Relaxed structures from a DFT study of an O vacancy near the interface of amorphous HfO2 on amorphous In3GaZn2O8

They can include metastable forms and reference structures, such as a clean host or a free molecule. Learned potentials proposed many of the starting structures, and made any amorphous part.

A periodic cell (Ga10Hf40In30O159Zn20, charge +1, net moment 1 μB), relaxed in r2SCAN:
259
Lattice="11 0 0 0 11 0 0 0 26.6804" pbc="T T T"
In 1.696 9.213 0.234
O 4.218 5.645 0.365
O 10.265 5.157 0.462
O 5.141 10.832 0.472
Ga 0.801 4.047 0.738
O 3.474 8.227 0.745
In 9.55 1.768 0.971
O 0.425 7.566 0.967
Zn 5.049 1.754 1.062
O 6.93 5.263 1.39
O 8.844 7.261 1.363
Zn 6.861 7.351 1.365
O 7.337 9.529 1.455
In 9.572 9.299 1.757
O 0.523 2.575 1.893
O 0.686 10.059 1.89
O 1.819 5.021 1.99
In 1.784 0.89 2.071
In 4.786 9.465 2.058
In 8.853 5.204 2.2
In 3.642 6.408 2.161
Zn 7.205 0.265 2.407
O 3.531 2.089 2.374
Ga 0.759 6.496 2.442
O 9.202 0.293 2.457
O 6.389 2.166 2.48
Zn 5.918 4.034 2.454
O 9.086 3.144 2.704
O 5.368 7.54 2.725
O 3.085 10.384 2.988
Zn 3.014 3.69 3.334
O 2.134 7.335 3.309
O 4.571 4.929 3.474
O 10.449 5.849 3.517
O 5.746 10.632 3.598
Zn 4.248 0.86 3.825
O 10.236 8.98 3.847
In 1.524 9.223 3.815
Zn 7.724 2.384 3.942
In 10.95 3.362 3.947
O 0.684 1.202 4.197
O 7.875 5.571 4.165
In 9.936 0.033 4.525
In 5.758 6.525 4.657
In 9.204 7.296 4.682
O 1.825 3.858 4.811
O 7.994 0.63 4.913
O 7.249 8.044 4.869
In 6.632 9.882 5.397
O 3.497 1.36 5.468
O 7.037 3.051 5.638
O 9.777 3.645 5.618
O 3.852 6.862 5.724
Ga 8.068 4.616 5.81
O 1.865 9.146 5.861
In 1.525 1.278 6.206
In 2.606 5.205 6.23
O 6.311 5.442 6.338
O 4.734 9.688 6.391
O 10.696 0.059 6.517
O 9.874 7.959 6.529
Ga 3.399 8.396 6.632
Ga 4.239 0.416 6.884
In 7.638 1.417 6.936
Zn 5.488 3.549 6.86
Zn 0.297 9.178 7.001
O 7.507 10.345 7.231
O 5.575 1.539 7.412
O 8.799 5.343 7.391
O 0.989 5.552 7.437
O 3.806 4.162 7.509
In 10.537 4 7.665
O 2.703 0.358 7.864
O 0.838 2.307 7.925
Ga 9.124 7.08 7.923
O 9.064 2.32 8.087
Zn 6.449 6.013 8.141
O 2.97 8.072 8.441
In 10.32 0.587 8.575
O 7.53 7.575 8.745
O 6.355 4.033 8.782
O 0.519 9.753 8.88
Zn 1.394 6.683 8.977
In 7.045 9.703 9.128
O 10.386 7.024 9.265
Zn 5.423 1.31 9.423
Zn 2.105 2.035 9.378
In 2.633 9.934 9.479
In 4.347 4.433 9.554
O 4.941 10.384 9.607
O 7.285 1.162 9.747
O 5.333 6.382 9.743
In 8.016 3.33 9.781
O 10.026 4.253 9.794
O 9.079 10.038 9.758
O 3.991 2.431 9.9
O 2.669 5.636 10.181
Ga 10.517 8.786 10.276
O 10.439 1.229 10.53
In 3.747 7.357 10.65
O 1.286 7.913 10.737
O 2.291 0.516 10.757
Ga 9.785 5.918 10.78
In 6.991 7.071 11.024
O 1.651 3.016 11.177
O 7.992 5.269 11.173
O 6.626 9.109 11.177
In 8.557 0.567 11.289
O 9.163 7.672 11.33
In 10.615 3.062 11.613
O 3.488 9.156 11.574
Ga 5.113 10.137 11.579
O 8.502 2.703 11.803
Zn 0.751 0.394 11.87
In 3.552 1.95 11.952
O 4.046 4.086 12.086
In 2.043 4.855 12.074
O 10.821 9.693 12.083
O 10.859 5.256 12.18
O 5.425 0.908 12.251
O 5.246 6.819 12.434
In 1.369 8.345 12.785
Zn 8.12 4.263 12.928
In 9.137 8.784 13.113
O 8.107 10.723 13.112
O 10.8 1.52 13.178
Ga 4.988 5.16 13.198
O 2.291 6.501 13.418
O 2.602 1.015 13.594
O 5.193 9.861 13.633
O 6.427 4.191 13.755
O 1.218 3.908 13.933
O 10.693 7.551 13.933
Zn 5.823 8.032 13.9
O 7.676 7.639 13.968
Hf 6.358 0.423 14.207
Zn 3.387 10.38 14.34
Hf 0.064 5.633 14.385
O 9.245 4.667 14.455
Zn 9.726 0.769 14.678
Hf 1.169 2.057 14.702
O 2.237 8.81 14.695
O 4.345 5.324 14.965
O 5.255 1.993 15.07
Hf 3.116 6.975 15.339
O 0.414 10.985 15.428
O 8.059 0.451 15.5
Zn 8.329 6.72 15.492
O 4.884 7.98 15.611
O 10.428 2.49 15.709
Hf 5.849 3.947 15.707
O 1.544 5.824 15.934
O 5.733 10.759 16.091
O 2.495 2.474 16.212
O 10.049 6.012 16.299
O 3.075 10.814 16.292
O 7.523 2.879 16.419
O 7.002 5.472 16.361
Hf 9.299 3.95 16.503
Hf 1.36 9.783 16.647
Hf 4.335 1.28 16.79
O 7.673 8.02 16.932
Hf 5.818 8.964 17.102
O 4.727 3.497 17.347
O 2.487 7.87 17.272
Hf 7.834 1.04 17.381
O 10.79 8.38 17.361
O 0.145 4.174 17.692
Hf 0.688 6.518 17.654
Hf 2.059 3.433 17.888
O 9.486 10.77 17.902
O 5.955 1.299 18.262
O 9.306 2.24 18.279
Hf 6.957 6.038 18.311
O 5.273 7.391 18.324
Hf 9.004 8.841 18.287
O 8.597 4.743 18.351
O 7.201 10.053 18.413
O 4.504 9.901 18.506
O 1.29 10.726 18.479
O 3.398 1.948 18.654
O 2.261 5.269 18.72
O 0.984 2.223 19.132
Hf 10.573 0.819 19.215
Hf 3.625 8.162 19.324
Hf 5.286 3.012 19.4
O 8.095 7.297 19.407
Hf 10.035 3.868 19.543
O 5.968 4.878 19.469
O 10.727 5.975 19.465
O 1.561 7.766 19.722
Hf 2.542 0.684 20.032
Hf 5.923 10.671 19.965
O 9.951 8.826 20.167
O 6.979 2.534 20.366
Hf 1.603 5.839 20.636
O 4.603 1.061 20.683
O 3.706 6.626 20.67
O 2.781 9.753 20.727
O 9.866 2.125 20.793
O 0.565 0.172 20.934
Hf 9.379 6.789 20.875
O 5.162 9.038 20.91
O 0.635 4.052 21.008
O 4.386 3.664 21.148
O 8.914 4.828 21.088
Hf 0.763 9.089 21.197
O 7.501 10.621 21.166
O 2.349 1.879 21.69
Hf 7.486 3.579 21.917
O 0.2 6.984 21.879
Hf 0.42 2.263 22.114
Hf 4.458 5.453 22.182
O 8.178 7.516 22.321
O 6.526 5.286 22.505
O 2.368 5.657 22.512
Hf 4.209 2.115 22.636
Hf 3.97 9.119 22.574
Hf 8.277 9.58 22.579
O 2.026 8.577 22.8
O 10.282 9.404 22.78
O 4.229 0.003 23.1
O 6.251 2.36 23.154
O 4.89 7.349 23.299
O 8.807 3.031 23.396
O 4.049 4.006 23.58
O 0.62 0.684 23.712
Hf 1.363 6.874 23.76
O 0.443 3.265 23.857
Hf 6.947 6.85 23.902
O 8.674 0.095 24.043
O 7.131 8.918 24.113
O 3.241 1.813 24.543
Hf 7.53 1.749 24.682
O 10.869 5.931 24.699
Hf 10.476 10.258 24.665
O 6.112 0.3 24.919
Hf 9.783 4.165 24.863
O 3.757 9.153 24.862
O 5.616 5.673 25.046
O 2.768 6.251 25.018
O 8.415 6.112 25.101
O 0.562 8.485 25.198
Hf 4.127 0.081 25.25
Hf 1.229 1.783 25.302
Hf 3.846 4.236 25.559
Hf 4.365 7.311 25.705
O 8.095 3.383 25.798
O 9.182 9.103 26.061
Hf 7.175 9.914 26.074
O 10.926 0.406 26.235
O 10.621 2.87 26.167
Hf 9.994 7.112 26.207
O 5.255 3.032 26.318
O 2.121 3.492 26.26
Zn 6.686 4.589 26.281
O 6.184 8.045 26.29
O 2.441 0.287 26.527
O 7.989 0.816 26.569

A periodic cell (Ga10Hf40In30O159Zn20, charge +2), relaxed in HSE06:
259
Lattice="11 0 0 0 11 0 0 0 26.6804" pbc="T T T"
In 1.695 9.221 0.227
O 4.23 5.728 0.38
O 10.291 5.212 0.537
O 5.144 10.895 0.502
Ga 0.802 4.064 0.746
O 3.477 8.286 0.743
In 9.581 1.788 0.972
O 0.432 7.613 0.971
Zn 5.07 1.795 1.105
O 6.985 5.301 1.394
O 8.854 7.315 1.382
Zn 6.873 7.381 1.389
O 7.366 9.596 1.472
In 9.563 9.351 1.748
O 0.574 2.572 1.904
O 0.672 10.105 1.862
In 1.838 0.903 1.964
O 1.829 5.063 1.967
In 4.791 9.508 2.044
In 8.882 5.236 2.238
In 3.642 6.479 2.167
Zn 7.201 0.317 2.429
O 3.543 2.101 2.411
Zn 5.927 4.086 2.417
Ga 0.753 6.514 2.425
O 9.211 0.342 2.464
O 6.445 2.232 2.484
O 9.152 3.178 2.715
O 5.361 7.597 2.735
O 3.064 10.407 2.944
Zn 3.018 3.755 3.272
O 2.116 7.392 3.269
O 4.588 4.984 3.434
O 10.43 5.973 3.521
O 5.713 10.674 3.595
In 1.48 9.269 3.731
O 10.208 9.04 3.836
Zn 4.168 0.845 3.878
Zn 7.759 2.442 3.956
In 10.996 3.285 3.977
O 7.888 5.597 4.186
O 0.657 1.182 4.253
In 9.898 0.06 4.525
O 1.826 3.976 4.723
In 5.75 6.553 4.66
In 9.186 7.342 4.66
O 7.24 8.083 4.824
O 7.967 0.647 4.899
In 6.594 9.899 5.371
O 3.432 1.298 5.535
O 9.789 3.634 5.589
O 3.8 6.886 5.643
O 7.052 3.077 5.659
Ga 8.08 4.634 5.821
O 1.81 9.287 5.759
In 2.59 5.219 6.214
In 1.495 1.038 6.259
O 6.324 5.501 6.335
O 4.705 9.685 6.338
O 9.876 7.88 6.519
Ga 3.322 8.437 6.52
O 10.606 10.988 6.512
Ga 4.233 0.383 6.945
In 7.611 1.412 6.933
Zn 5.506 3.572 6.884
Zn 0.276 9.126 6.99
O 7.448 10.348 7.204
O 5.558 1.548 7.39
O 8.826 5.276 7.403
O 3.837 4.251 7.488
O 0.999 5.468 7.454
In 10.561 3.926 7.644
O 2.708 0.24 7.927
O 0.829 2.2 7.9
Ga 9.145 7 7.925
O 9.065 2.287 8.045
Zn 6.355 6.034 8.161
O 2.787 8.076 8.242
In 10.271 0.556 8.571
O 7.539 7.529 8.72
O 6.332 4.067 8.794
O 0.443 9.744 8.852
Zn 1.456 6.678 8.956
In 7.035 9.635 9.091
O 10.409 6.993 9.266
Zn 5.434 1.314 9.42
Zn 2.118 1.899 9.351
In 4.301 4.444 9.544
In 2.573 9.748 9.54
O 5.045 10.379 9.564
O 7.298 1.263 9.736
O 9.021 10.034 9.744
In 8.014 3.346 9.752
O 10.023 4.213 9.769
O 5.265 6.402 9.81
O 3.977 2.431 9.87
O 2.648 5.639 10.232
Ga 10.481 8.779 10.252
O 10.413 1.18 10.521
O 2.302 0.422 10.747
O 1.313 8.034 10.697
Ga 9.794 5.881 10.761
In 6.999 7.034 10.977
In 3.768 7.167 11.1
O 1.646 2.947 11.166
O 8.006 5.252 11.155
O 6.665 9.059 11.176
In 8.511 0.575 11.264
O 9.169 7.643 11.305
O 3.578 9.13 11.508
Ga 5.168 10.116 11.524
In 10.611 3.014 11.563
Zn 0.74 0.37 11.847
O 8.521 2.699 11.78
In 3.553 1.901 11.909
O 4.044 4.053 12.083
In 2.029 4.766 12.089
O 10.78 9.676 12.081
O 5.426 0.876 12.221
O 10.863 5.21 12.156
O 5.391 6.735 12.515
In 1.303 8.31 12.767
Zn 8.072 4.212 12.911
In 9.116 8.777 13.068
O 8.092 10.727 13.08
O 10.83 1.516 13.167
Ga 4.977 5.082 13.242
O 2.588 6.587 13.153
O 2.63 1.022 13.578
O 5.214 9.854 13.64
O 6.406 4.106 13.787
O 1.234 3.92 13.928
O 10.694 7.466 13.854
Zn 5.872 8.041 13.933
O 7.725 7.714 14.058
Hf 6.367 0.411 14.202
Zn 3.386 10.366 14.304
Hf 10.966 5.553 14.353
O 9.178 4.62 14.458
O 2.223 8.797 14.614
Zn 9.754 0.778 14.677
Hf 1.192 2.036 14.688
O 4.333 5.3 14.986
O 5.254 1.961 15.099
Hf 3.124 7.001 15.279
O 0.452 10.996 15.434
O 8.079 0.462 15.479
Zn 8.314 6.715 15.54
O 4.884 7.972 15.625
O 10.453 2.508 15.68
Hf 5.838 3.922 15.743
O 1.507 5.877 15.785
O 5.789 10.754 16.119
O 2.5 2.427 16.219
O 10.033 5.973 16.274
O 3.11 10.755 16.275
O 6.984 5.455 16.387
O 7.509 2.862 16.453
Hf 9.292 3.914 16.519
Hf 1.378 9.769 16.662
Hf 4.34 1.238 16.802
O 7.668 7.996 16.986
Hf 5.821 8.954 17.121
O 2.429 7.852 17.173
Hf 7.831 1.011 17.367
O 4.697 3.469 17.366
O 10.78 8.359 17.362
Hf 0.701 6.49 17.573
O 0.184 4.183 17.663
Hf 2.102 3.418 17.881
O 9.483 10.765 17.919
O 9.335 2.245 18.239
O 5.962 1.281 18.283
Hf 6.979 6.034 18.329
Hf 9.017 8.832 18.313
O 8.636 4.754 18.351
O 5.291 7.392 18.358
O 7.209 10.045 18.431
O 4.52 9.901 18.519
O 1.301 10.733 18.476
O 3.411 1.927 18.665
O 2.269 5.281 18.676
O 1.006 2.242 19.131
Hf 10.593 0.835 19.192
Hf 5.295 2.989 19.416
O 8.119 7.291 19.432
Hf 3.71 8.178 19.428
Hf 10.085 3.884 19.524
O 6.011 4.835 19.459
O 10.774 5.999 19.451
O 1.649 7.799 19.767
Hf 5.933 10.686 19.968
Hf 2.546 0.698 20.054
O 9.982 8.819 20.18
O 6.982 2.492 20.383
Hf 1.64 5.855 20.61
O 4.606 1.066 20.699
O 3.746 6.571 20.675
O 9.891 2.141 20.761
O 2.794 9.795 20.785
O 0.572 0.191 20.924
Hf 9.421 6.782 20.871
O 5.135 9.025 20.907
O 0.657 4.068 21.001
O 8.94 4.824 21.074
O 4.433 3.669 21.183
Hf 0.787 9.099 21.212
O 7.479 10.58 21.195
O 2.364 1.899 21.705
Hf 7.497 3.583 21.893
O 0.235 6.992 21.879
Hf 0.428 2.28 22.095
Hf 4.467 5.452 22.227
O 8.22 7.515 22.323
O 6.545 5.293 22.508
O 2.378 5.66 22.511
Hf 3.976 9.151 22.613
Hf 8.303 9.567 22.594
Hf 4.228 2.127 22.654
O 2.048 8.581 22.824
O 10.308 9.414 22.795
O 4.27 0.029 23.127
O 6.276 2.374 23.163
O 4.922 7.378 23.303
O 8.829 3.04 23.369
O 4.071 4.01 23.624
O 0.63 0.707 23.704
Hf 1.378 6.873 23.756
O 0.441 3.274 23.856
Hf 6.978 6.845 23.879
O 8.694 0.089 24.047
O 7.183 8.901 24.145
O 3.245 1.812 24.561
Hf 7.567 1.753 24.658
O 10.901 5.94 24.741
Hf 10.505 10.285 24.665
Hf 9.777 4.189 24.841
O 6.139 0.321 24.946
O 3.775 9.189 24.864
O 2.805 6.283 25.013
O 5.645 5.729 25.067
O 8.447 6.119 25.094
O 0.576 8.511 25.207
Hf 4.15 0.11 25.272
Hf 1.23 1.837 25.275
Hf 3.842 4.309 25.593
Hf 4.396 7.362 25.711
O 8.094 3.406 25.752
O 9.22 9.143 26.096
Hf 7.215 9.942 26.09
O 10.94 0.472 26.218
O 10.626 2.938 26.188
Hf 10.007 7.129 26.233
O 2.129 3.519 26.267
Zn 6.708 4.614 26.288
O 5.228 3.132 26.417
O 6.168 8.131 26.361
O 2.445 0.291 26.543
O 8.03 0.855 26.562

A periodic cell (Ga10Hf40In30O159Zn20), relaxed in HSE06:
259
Lattice="11 0 0 0 11 0 0 0 26.6804" pbc="T T T"
In 1.659 9.247 0.248
O 4.18 5.679 0.343
O 10.254 5.134 0.405
O 5.116 10.838 0.484
Ga 0.786 4.033 0.738
O 3.451 8.258 0.713
O 0.416 7.562 0.94
In 9.535 1.77 0.995
Zn 4.992 1.754 1.09
O 8.842 7.254 1.321
Zn 6.85 7.366 1.345
O 6.925 5.275 1.376
O 7.354 9.515 1.415
In 9.563 9.291 1.772
O 0.498 2.582 1.9
O 0.662 10.065 1.903
O 1.815 5.032 1.954
In 3.641 6.425 2.148
In 4.726 9.482 2.064
In 1.714 0.898 2.215
In 8.842 5.21 2.18
Zn 7.181 0.24 2.392
O 3.483 2.077 2.41
Zn 5.923 4.038 2.44
Ga 0.754 6.498 2.419
O 9.178 0.293 2.458
O 6.364 2.161 2.486
O 9.068 3.162 2.701
O 5.351 7.565 2.702
O 3.049 10.373 3.028
Zn 2.998 3.725 3.32
O 2.128 7.339 3.277
O 4.571 4.952 3.445
O 10.441 5.833 3.478
O 5.732 10.617 3.597
Zn 4.236 0.854 3.845
O 10.206 8.962 3.844
Zn 7.717 2.362 3.936
In 1.505 9.191 3.864
In 10.928 3.422 3.967
O 0.637 1.275 4.238
O 7.877 5.582 4.163
In 9.935 0.022 4.532
In 5.738 6.527 4.655
In 9.174 7.302 4.679
O 1.814 3.938 4.792
O 7.994 0.616 4.928
O 7.213 8.034 4.897
In 6.623 9.879 5.403
O 3.465 1.343 5.488
O 7.052 3.048 5.641
O 9.782 3.706 5.646
Ga 8.062 4.625 5.81
O 3.85 6.857 5.752
O 1.865 9.093 5.907
In 1.504 1.265 6.232
In 2.588 5.216 6.244
O 6.304 5.435 6.324
O 4.728 9.694 6.409
O 10.695 0.05 6.539
O 9.864 7.931 6.533
Ga 3.412 8.389 6.668
Ga 4.232 0.418 6.896
In 7.634 1.416 6.929
Zn 5.491 3.552 6.854
Zn 0.278 9.168 7.013
O 7.475 10.357 7.246
O 5.571 1.546 7.408
O 8.759 5.334 7.429
O 3.809 4.181 7.503
O 0.996 5.534 7.482
In 10.526 4 7.676
O 2.704 0.369 7.889
O 0.83 2.311 7.936
Ga 9.12 7.068 7.931
O 9.059 2.301 8.088
Zn 6.481 5.989 8.134
O 2.997 8.084 8.493
In 10.312 0.581 8.585
O 6.356 4.026 8.799
O 7.528 7.577 8.75
O 0.517 9.748 8.909
Zn 1.386 6.672 9.018
In 7.046 9.696 9.13
O 10.37 7.02 9.282
Zn 5.424 1.328 9.416
Zn 2.107 2.043 9.389
In 4.344 4.441 9.526
In 2.631 9.954 9.487
O 4.951 10.407 9.608
O 5.339 6.365 9.738
O 7.284 1.203 9.776
In 8.023 3.328 9.777
O 10.017 4.25 9.802
O 9.07 10.044 9.772
O 3.994 2.458 9.918
O 2.696 5.641 10.213
Ga 10.514 8.783 10.293
O 10.437 1.226 10.536
In 3.771 7.369 10.611
O 2.298 0.522 10.777
Ga 9.784 5.919 10.793
O 1.25 7.885 10.771
In 6.986 7.059 11
O 6.585 9.075 11.148
O 1.648 3.028 11.184
O 7.998 5.281 11.18
In 8.555 0.586 11.282
O 9.153 7.676 11.339
O 3.49 9.145 11.545
In 10.623 3.062 11.603
Ga 5.106 10.139 11.564
O 8.525 2.717 11.805
Zn 0.743 0.395 11.874
In 3.556 1.961 11.954
O 4.024 4.074 12.147
In 2.049 4.857 12.085
O 10.828 9.689 12.106
O 5.412 0.903 12.243
O 10.863 5.249 12.184
O 5.261 6.805 12.438
In 1.351 8.32 12.801
Zn 8.129 4.268 12.931
In 9.13 8.794 13.1
O 8.064 10.694 13.051
O 10.825 1.541 13.188
Ga 4.99 5.16 13.214
O 2.271 6.492 13.448
O 2.635 1.047 13.607
O 5.185 9.87 13.634
O 6.436 4.198 13.757
O 1.233 3.925 13.943
O 10.675 7.549 13.938
Zn 5.82 8.04 13.886
O 7.683 7.709 14.02
Hf 6.367 0.426 14.178
Zn 3.385 10.391 14.347
Hf 0.081 5.636 14.39
O 9.247 4.7 14.467
Zn 9.781 0.811 14.725
Hf 1.2 2.072 14.701
O 2.241 8.809 14.695
O 4.38 5.346 14.99
O 5.279 1.999 15.066
O 0.485 0.023 15.425
O 8.073 0.497 15.419
Hf 3.124 6.977 15.358
Zn 8.354 6.725 15.481
O 4.889 7.995 15.618
O 10.449 2.525 15.716
Hf 5.887 3.949 15.713
O 1.545 5.83 15.947
O 5.799 10.787 16.107
O 2.494 2.473 16.244
O 10.068 6.007 16.32
O 3.119 10.814 16.303
O 7.55 2.874 16.422
O 7.067 5.455 16.384
Hf 9.298 3.97 16.51
Hf 1.395 9.796 16.651
Hf 4.367 1.307 16.793
O 7.675 7.993 16.969
Hf 5.833 8.969 17.1
Hf 7.835 1.012 17.335
O 4.789 3.446 17.323
O 2.517 7.857 17.275
O 10.836 8.371 17.332
O 0.097 4.123 17.729
Hf 0.698 6.513 17.665
O 9.528 10.777 17.692
Hf 1.979 3.362 17.929
Hf 9.06 8.898 18.235
O 5.963 1.291 18.28
Hf 7.046 6.086 18.31
O 9.266 2.129 18.36
O 8.616 4.709 18.387
O 5.334 7.411 18.352
O 7.243 10.077 18.407
O 4.532 9.885 18.495
O 1.312 10.69 18.494
O 3.405 1.983 18.675
O 2.232 5.212 18.716
O 0.93 2.119 19.147
Hf 10.516 0.626 19.279
Hf 3.658 8.153 19.345
Hf 5.322 3.033 19.388
O 5.996 4.896 19.373
O 8.264 7.34 19.437
O 10.718 5.966 19.475
Hf 10.024 3.74 19.553
O 1.562 7.75 19.704
Hf 5.916 10.675 19.949
Hf 2.547 0.698 20.033
O 10.048 9.402 19.976
O 6.994 2.554 20.375
Hf 1.586 5.824 20.613
O 4.606 1.05 20.683
O 3.694 6.583 20.65
O 2.794 9.739 20.704
O 9.886 2.021 20.828
Hf 9.361 6.606 20.933
O 5.148 9.022 20.893
O 0.692 0.211 20.999
O 0.611 4.026 20.977
O 8.914 4.724 21.133
O 4.521 3.681 21.184
Hf 0.774 9.121 21.153
O 7.452 10.623 21.184
O 2.393 1.956 21.665
O 0.163 7.022 21.826
Hf 7.394 3.56 21.972
Hf 0.448 2.221 22.11
Hf 4.431 5.473 22.223
O 8.201 7.518 22.307
O 6.517 5.324 22.498
O 2.325 5.656 22.49
Hf 4.205 2.114 22.645
Hf 3.964 9.13 22.57
Hf 8.271 9.586 22.564
O 10.281 9.406 22.721
O 2.025 8.573 22.77
O 4.221 0.013 23.095
O 6.233 2.347 23.199
O 4.879 7.352 23.272
O 8.755 3.04 23.418
O 4.013 4.01 23.582
O 0.644 0.668 23.704
Hf 1.346 6.889 23.747
O 0.403 3.23 23.854
Hf 6.939 6.863 23.91
O 8.685 0.082 24.019
O 7.115 8.926 24.074
O 3.249 1.814 24.547
Hf 10.491 10.235 24.632
Hf 7.554 1.728 24.698
O 10.846 5.929 24.65
O 3.778 9.154 24.818
O 6.121 0.295 24.933
Hf 9.78 4.146 24.881
O 5.593 5.677 25.027
O 2.762 6.268 24.978
O 8.404 6.098 25.078
Hf 4.125 0.075 25.249
O 0.568 8.472 25.176
Hf 1.227 1.752 25.314
Hf 3.814 4.251 25.562
Hf 4.347 7.329 25.696
O 8.079 3.368 25.815
O 9.174 9.072 25.985
Hf 7.195 9.897 26.053
O 10.93 0.355 26.202
O 10.602 2.821 26.169
O 2.088 3.495 26.237
Hf 9.988 7.106 26.185
O 6.191 8.028 26.232
Zn 6.667 4.586 26.271
O 5.2 3.074 26.376
O 2.432 0.257 26.472
O 8.021 0.792 26.547
